Relaxed structures: Fd-3m Bi2Ir2O7(100) on Pm-3m AuZn(100)

1 cell of Bi2Ir2O7(100) on 5 of AuZn(100), with [01-1] along [012]; the film is strained by −3.7% and −3.7% in the plane and +3.8% along its normal. The learned potential PET-MAD placed the film on the substrate, for up to three pairs of terminations. DFT then relaxed up to 6 Å on each side of the interface, with the rest of the substrate held and the rest of the film rigid, and the same atoms of each slab alone.

The interface (20 Au, 10 Bi, 10 Ir, 35 O and 20 Zn atoms), relaxed in r2SCAN+rVV10:
95
Lattice="3.1399 6.2797 0 -6.2797 3.1399 0 0 0 40.32" pbc="T T F"
Au -3.144 3.137 7.41
Au -0.004 3.137 7.41
Au -3.144 6.277 7.41
Au -0.004 6.277 7.41
Au 3.136 6.277 7.41
Zn -1.573 1.57 8.822
Zn -4.713 4.71 8.822
Zn -1.573 4.71 8.822
Zn 1.567 4.71 8.822
Zn -1.573 7.85 8.822
Au 0.002 0.003 10.478
Au -3.138 3.143 10.478
Au 0.002 3.143 10.478
Au -3.138 6.283 10.478
Au 0.002 6.283 10.478
Zn -1.57 1.573 12.022
Zn -4.71 4.713 12.022
Zn -1.57 4.713 12.022
Zn 1.57 4.713 12.022
Zn -1.57 7.852 12.022
Au -6.22 3.149 13.521
Au 0.023 3.135 13.452
Au -3.14 3.193 13.524
Au -0.079 6.278 13.524
Au -3.165 6.253 13.56
Zn -1.575 1.559 14.922
Zn 1.519 4.766 14.987
Zn -1.441 7.917 15.098
Zn -1.64 4.56 15.182
Zn -4.283 4.358 15.603
Au 0.247 2.99 16.379
Au 3.065 6.237 16.584
Au -3.168 6.552 16.603
Au -0.163 6.029 16.676
Zn -1.694 1.726 17.463
Au -2.59 4.098 17.732
Zn -1.281 8.171 17.781
Zn 1.376 5.726 18.694
Ir -2.795 1.928 19.629
Zn -0.843 3.589 19.565
O 0.97 4.11 19.774
Bi -3.343 6.061 19.885
Zn -5.093 3.069 20.004
O -0.761 0.472 20.065
O -4.451 4.557 21.12
O -0.111 6.9 21.08
O -1.889 2.939 21.212
O -2.694 7.887 21.156
O -2.12 5.465 21.642
Bi 1.589 5.727 21.871
Bi 0.221 2.707 22.515
Ir -3.033 3.976 22.498
Ir -1.484 7.095 22.527
O -0.612 0.884 23.222
O -3.866 2.419 23.415
O -1.595 3.538 23.813
O -4.248 4.922 23.774
O -0.288 6.217 23.85
O -2.893 7.452 23.861
O 0.839 3.901 24.318
Bi -5.455 3.129 25.005
Bi -2.266 1.558 25.053
Ir -0.703 4.75 25.148
Ir -3.841 6.309 25.152
O -2.274 5.53 25.984
O -3.844 2.387 26.439
O -1.072 3.313 26.436
O -4.767 5.159 26.435
O 0.218 5.9 26.436
O -3.475 7.746 26.433
O -0.702 0.819 26.887
Ir 0.095 2.414 27.742
Ir 1.647 5.521 27.741
Bi -3.028 4.021 27.811
Bi -1.51 7.058 27.863
O 0.868 3.971 28.57
O -1.348 2.803 29.046
O -5.009 4.627 29.041
O 0.498 6.497 29.009
O -3.166 8.326 29.011
O -2.289 5.496 29.406
O -3.856 2.37 29.492
Ir -2.244 1.637 30.318
Ir -5.41 3.215 30.319
Bi -0.682 4.674 30.783
Bi -3.917 6.286 30.793
O -0.639 0.953 31.066
O -1.827 2.989 31.733
O -4.579 4.359 31.735
O 0.162 6.802 31.767
O -2.736 8.246 31.773
O -2.175 5.735 32.224
O 0.768 3.759 32.408
Ir -1.355 7.382 32.648
Bi -0.135 1.976 32.893

The strained slab of Fd-3m Bi2Ir2O7(100) alone (10 Bi, 10 Ir and 35 O atoms), relaxed in r2SCAN+rVV10:
55
Lattice="3.1399 6.2797 0 -6.2797 3.1399 0 0 0 25.92" pbc="T T F"
Bi -3.436 6.154 6.516
Ir -2.639 1.831 6.857
O 1.049 3.911 7.041
O -0.958 0.985 7.161
O -1.959 3.325 7.647
O -0.292 6.674 7.646
O -4.453 4.46 7.668
O -2.696 7.983 7.674
O -2.417 5.643 8.326
Bi 0.145 2.438 8.606
Bi 1.679 5.516 8.606
Ir -3.104 4.047 9.109
Ir -1.553 7.152 9.11
O -0.688 0.85 10.023
O -3.841 2.431 9.955
O -1.679 3.632 10.397
O -4.282 4.922 10.369
O -0.362 6.261 10.391
O -2.961 7.571 10.365
O 0.844 4.013 10.791
Bi -2.26 1.638 11.548
Bi -5.477 3.245 11.604
Ir -0.705 4.792 11.649
Ir -3.878 6.377 11.644
O -2.282 5.578 12.502
O -3.853 2.434 12.957
O -1.08 3.36 12.955
O -4.775 5.206 12.953
O 0.21 5.947 12.954
O -3.483 7.793 12.951
O -0.71 0.867 13.405
Ir 0.087 2.462 14.261
Bi -3.037 4.069 14.329
Ir 1.639 5.569 14.259
Bi -1.519 7.106 14.381
O 0.86 4.019 15.088
O 0.49 6.545 15.527
O -3.174 8.374 15.529
O -1.357 2.85 15.564
O -5.017 4.675 15.56
O -2.297 5.544 15.924
O -3.864 2.418 16.011
Ir -2.252 1.684 16.836
Ir -5.418 3.263 16.837
Bi -0.691 4.722 17.301
Bi -3.925 6.334 17.311
O -0.647 1 17.584
O -1.835 3.037 18.251
O -4.588 4.406 18.253
O 0.154 6.85 18.285
O -2.744 8.294 18.291
O -2.183 5.783 18.742
O 0.76 3.806 18.926
Ir -1.363 7.43 19.166
Bi -0.143 2.023 19.411

The interface (20 Au, 10 Bi, 10 Ir, 35 O and 20 Zn atoms), relaxed in r2SCAN+rVV10:
95
Lattice="3.1399 6.2797 0 -6.2797 3.1399 0 0 0 40.32" pbc="T T F"
Zn -1.574 1.569 7.382
Zn -4.714 4.709 7.382
Zn -1.574 4.709 7.382
Zn 1.566 4.709 7.382
Zn -1.574 7.849 7.382
Au -3.143 3.138 8.755
Au -0.003 3.138 8.755
Au -3.143 6.277 8.755
Au -0.003 6.277 8.755
Au 3.137 6.277 8.755
Zn -1.572 1.57 10.37
Zn -4.711 4.709 10.37
Zn -1.572 4.709 10.37
Zn 1.568 4.709 10.37
Zn -1.572 7.849 10.37
Au -3.142 3.137 11.904
Au -0.002 3.137 11.904
Au -3.142 6.277 11.904
Au -0.002 6.277 11.904
Au 3.138 6.277 11.904
Zn -1.615 7.81 13.418
Zn -1.52 1.433 13.453
Zn -4.62 4.721 13.511
Zn -1.685 4.815 13.521
Zn 1.62 4.774 13.479
Au -0.041 3.162 14.765
Au -3.088 2.964 14.868
Au -0.062 6.276 14.992
Au -6.053 3.151 15.155
Au -3.182 6.51 15.177
Zn -1.598 1.576 16.544
Zn -1.699 4.623 16.491
Zn -4.407 4.5 16.552
Zn 1.703 5.128 16.747
Au 0.215 3.177 17.461
Zn -2.097 8.532 17.528
Au -0.283 6.468 17.791
Au -3.143 6.11 18.072
Au -3.05 3.131 18.521
Au 2.165 5.494 19.274
Ir -1.681 7.483 19.857
Bi 0.403 2.311 20.06
O -1.536 3.202 20.362
O -0.076 6.596 20.677
O -0.602 0.643 21.222
O 1.084 4.155 21.167
O -2.568 6.297 21.207
O -4.41 2.452 21.321
O -4.64 4.9 21.811
Bi -0.896 4.987 22.036
Bi -2.38 1.847 22.131
Ir -5.525 3.377 22.612
Ir -3.977 6.546 22.569
O -3.205 8.108 23.444
O -0.028 6.468 23.48
O -0.405 1.17 23.873
O -4.117 2.974 23.915
O 0.891 3.741 23.863
O -2.794 5.649 23.875
O -1.601 3.406 24.325
Bi 1.485 5.737 25.062
Bi -1.579 7.273 25.071
Ir -0.054 2.611 25.154
Ir -3.16 4.167 25.154
O -4.746 4.959 26.002
O -0.959 1.447 26.453
O -3.544 2.741 26.455
O 0.333 4.034 26.451
O -2.254 5.328 26.455
O -3.177 8.095 26.457
O -0.034 6.528 26.905
Ir -2.377 1.843 27.761
Bi -5.5 3.45 27.83
Ir -0.825 4.95 27.759
Bi -3.982 6.487 27.881
O -1.604 3.4 28.589
O 0.642 4.615 29.029
O -1.974 5.926 29.027
O -1.201 0.916 29.06
O -3.821 2.231 29.064
O -4.761 4.925 29.424
O -3.188 8.078 29.511
Ir 1.537 5.784 30.337
Ir -1.577 7.345 30.336
Bi -0.109 2.575 30.811
Bi -3.155 4.103 30.801
O 0.029 6.661 31.084
O -0.772 0.648 31.753
O -4.299 2.418 31.751
O 1.072 4.535 31.791
O -2.31 6.231 31.785
O -4.647 5.164 32.242
O -1.704 3.187 32.426
Ir -3.827 6.811 32.666
Bi -2.607 1.404 32.911
